Relaxed structures: I41/amd Sn(100) on P63/mmc Ti2AlC(0001)

7 cells of Sn(100) on 16 of Ti2AlC(0001), with [013] along [7-5-20]; the film is strained by +1.0% and −1.8% in the plane and +0.2% along its normal. The learned potential PET-MAD placed the film on the substrate, for up to three pairs of terminations. DFT then relaxed up to 6 Å on each side of the interface, with the rest of the substrate held and the rest of the film rigid, and the same atoms of each slab alone.

The interface (Al32C32Sn56Ti64), relaxed in r2SCAN+rVV10:
184
Lattice="-3.052 10.5724 0 -12.208 0 0 0 0 35.84" pbc="T T F"
Al -12.202 1.76 6.739
Al -9.15 1.76 6.739
Al -6.098 1.76 6.739
Al -3.046 1.76 6.739
Al -10.676 4.403 6.739
Al -7.624 4.403 6.739
Al -4.572 4.403 6.739
Al -1.52 4.403 6.739
Al -12.202 7.046 6.739
Al -9.15 7.046 6.739
Al -6.098 7.046 6.739
Al -3.046 7.046 6.739
Al -13.728 9.689 6.739
Al -10.676 9.689 6.739
Al -7.624 9.689 6.739
Al -4.572 9.689 6.739
Ti -10.681 0.881 8.972
Ti -7.629 0.881 8.972
Ti -4.577 0.881 8.972
Ti -1.525 0.881 8.972
Ti -12.207 3.524 8.972
Ti -9.155 3.524 8.972
Ti -6.103 3.524 8.972
Ti -3.051 3.524 8.972
Ti -13.733 6.167 8.972
Ti -10.681 6.167 8.972
Ti -7.629 6.167 8.972
Ti -4.577 6.167 8.972
Ti -12.207 8.81 8.972
Ti -9.155 8.81 8.972
Ti -6.103 8.81 8.972
Ti -3.051 8.81 8.972
C -9.155 -0.001 10.135
C -6.103 -0.001 10.135
C -3.051 -0.001 10.135
C 0.001 -0.001 10.135
C -10.681 2.642 10.135
C -7.629 2.642 10.135
C -4.577 2.642 10.135
C -1.525 2.642 10.135
C -12.207 5.286 10.135
C -9.155 5.286 10.135
C -6.103 5.286 10.135
C -3.051 5.286 10.135
C -13.733 7.929 10.135
C -10.681 7.929 10.135
C -7.629 7.929 10.135
C -4.577 7.929 10.135
Ti -12.207 1.762 11.281
Ti -9.155 1.762 11.281
Ti -6.103 1.762 11.281
Ti -3.051 1.762 11.281
Ti -10.681 4.405 11.281
Ti -7.629 4.405 11.281
Ti -4.577 4.405 11.281
Ti -1.525 4.405 11.281
Ti -12.207 7.048 11.281
Ti -9.155 7.048 11.281
Ti -6.103 7.048 11.281
Ti -3.051 7.048 11.281
Ti -13.733 9.691 11.281
Ti -10.681 9.691 11.281
Ti -7.629 9.691 11.281
Ti -4.577 9.691 11.281
Al -10.682 0.881 13.53
Al -7.63 0.881 13.53
Al -4.578 0.881 13.53
Al -1.526 0.881 13.53
Al -12.208 3.524 13.53
Al -9.156 3.524 13.53
Al -6.104 3.524 13.53
Al -3.052 3.524 13.53
Al -13.734 6.167 13.53
Al -10.682 6.167 13.53
Al -7.63 6.167 13.53
Al -4.578 6.167 13.53
Al -12.208 8.81 13.53
Al -9.156 8.81 13.53
Al -6.104 8.81 13.53
Al -3.052 8.81 13.53
Ti -12.225 1.774 15.799
Ti -9.164 1.766 15.798
Ti -6.11 1.753 15.815
Ti -3.056 1.761 15.817
Ti -10.675 4.404 15.798
Ti -7.631 4.393 15.811
Ti -4.582 4.388 15.801
Ti -1.524 4.402 15.785
Ti -9.129 7.046 15.804
Ti -6.106 7.035 15.806
Ti -3.059 7.038 15.764
Ti -12.186 7.051 15.758
Ti -13.739 9.707 15.76
Ti -10.664 9.698 15.785
Ti -7.622 9.684 15.822
Ti -4.591 9.693 15.791
C -12.196 5.305 16.924
C -3.036 5.287 16.927
C -13.729 7.935 16.852
C -10.665 7.946 16.927
C -4.57 7.914 16.932
C -12.219 10.571 16.924
C -3.067 10.57 16.93
C -3.043 -0.001 16.975
C -10.711 2.637 16.963
C -7.651 2.623 16.972
C -4.582 2.634 16.973
C -1.536 2.656 16.968
C -9.148 5.281 16.976
C -6.092 5.265 16.964
C -7.609 7.92 16.988
C -9.148 10.563 16.972
Ti -13.711 6.209 18.016
Ti -12.224 8.809 18.003
Ti -3.034 8.793 18.01
Ti -7.652 0.84 18.092
Ti -10.711 0.869 18.059
Ti -4.572 0.875 18.115
Ti -1.516 0.891 18.108
Ti -9.19 3.498 18.088
Ti -6.125 3.491 18.092
Ti -3.066 3.55 18.098
Ti -12.23 3.57 18.084
Ti -7.597 6.14 18.109
Ti -4.558 6.139 18.064
Ti -10.663 6.202 18.052
Ti -9.148 8.801 18.111
Ti -6.058 8.802 18.102
Sn -13.713 8.05 20.334
Sn -9.273 1.38 20.443
Sn -12.143 1.972 20.44
Sn -11.087 4.842 20.45
Sn -1.92 4.976 20.448
Sn -10.908 9.26 20.438
Sn -4.075 9.72 20.422
Sn -6.186 1.55 20.469
Sn -2.979 1.849 20.465
Sn -7.896 4.189 20.467
Sn -4.815 4.382 20.481
Sn -8.973 6.992 20.474
Sn -5.707 7.172 20.452
Sn -7.46 9.657 20.474
Sn -2.147 5.468 23.329
Sn -4.906 6.92 23.301
Sn -8.001 7.092 23.343
Sn -13.583 8.462 23.255
Sn -10.64 8.493 23.318
Sn -4.018 9.823 23.331
Sn -9.461 1.015 23.355
Sn -6.477 0.984 23.369
Sn -12.182 2.226 23.374
Sn -2.936 2.348 23.366
Sn -5.446 3.946 23.391
Sn -8.483 4.087 23.366
Sn -11.329 5.211 23.356
Sn -7.026 9.987 23.36
Sn -0.578 0.315 26.272
Sn -3.294 1.505 26.265
Sn -6.246 1.826 26.272
Sn -8.962 3.016 26.265
Sn -11.914 3.336 26.272
Sn -2.422 4.526 26.265
Sn -5.374 4.846 26.272
Sn -8.09 6.036 26.265
Sn -11.042 6.357 26.272
Sn -13.758 7.547 26.265
Sn -4.502 7.867 26.272
Sn -7.218 9.057 26.265
Sn -10.17 9.377 26.272
Sn -12.886 10.567 26.265
Sn -6.62 0.552 29.023
Sn -9.472 1.254 29.02
Sn -12.289 2.063 29.023
Sn -2.932 2.765 29.02
Sn -5.748 3.573 29.023
Sn -8.6 4.275 29.02
Sn -11.416 5.083 29.023
Sn -2.06 5.786 29.02
Sn -4.877 6.594 29.023
Sn -7.728 7.296 29.02
Sn -10.544 8.104 29.023
Sn -13.396 8.806 29.02
Sn -4.005 9.614 29.023
Sn -6.856 10.316 29.02

The strained slab of I41/amd Sn(100) alone (Sn56), relaxed in r2SCAN+rVV10:
56
Lattice="-3.052 10.5724 0 -12.208 0 0 0 0 21.6" pbc="T T F"
Sn -0.531 0.457 6.629
Sn -3.358 1.239 6.619
Sn -6.201 1.968 6.628
Sn -9.027 2.749 6.618
Sn -11.869 3.479 6.631
Sn -2.488 4.261 6.616
Sn -5.33 4.989 6.63
Sn -8.156 5.77 6.619
Sn -10.996 6.499 6.629
Sn -13.822 7.28 6.618
Sn -4.457 8.01 6.629
Sn -7.285 8.791 6.62
Sn -10.125 9.52 6.628
Sn -12.95 10.3 6.619
Sn -9.518 1.05 9.348
Sn -2.977 2.56 9.347
Sn -8.645 4.07 9.347
Sn -2.106 5.58 9.346
Sn -7.774 7.091 9.348
Sn -13.442 8.601 9.347
Sn -6.901 10.112 9.348
Sn -6.586 0.638 9.35
Sn -12.255 2.147 9.353
Sn -5.715 3.657 9.352
Sn -11.383 5.17 9.352
Sn -4.843 6.679 9.351
Sn -10.511 8.189 9.351
Sn -3.971 9.699 9.352
Sn -0.594 0.244 12.273
Sn -3.31 1.434 12.266
Sn -6.262 1.754 12.273
Sn -8.978 2.944 12.266
Sn -11.93 3.264 12.273
Sn -2.438 4.454 12.266
Sn -5.39 4.775 12.273
Sn -8.106 5.965 12.266
Sn -11.058 6.285 12.273
Sn -13.774 7.475 12.266
Sn -4.518 7.795 12.273
Sn -7.234 8.985 12.266
Sn -10.186 9.306 12.273
Sn -12.902 10.496 12.266
Sn -6.636 0.481 15.024
Sn -9.487 1.183 15.022
Sn -12.304 1.991 15.024
Sn -2.947 2.693 15.022
Sn -5.764 3.501 15.024
Sn -8.615 4.204 15.022
Sn -11.432 5.012 15.024
Sn -2.075 5.714 15.022
Sn -4.892 6.522 15.024
Sn -7.743 7.224 15.022
Sn -10.56 8.033 15.024
Sn -13.411 8.735 15.022
Sn -4.02 9.543 15.024
Sn -6.871 10.245 15.022
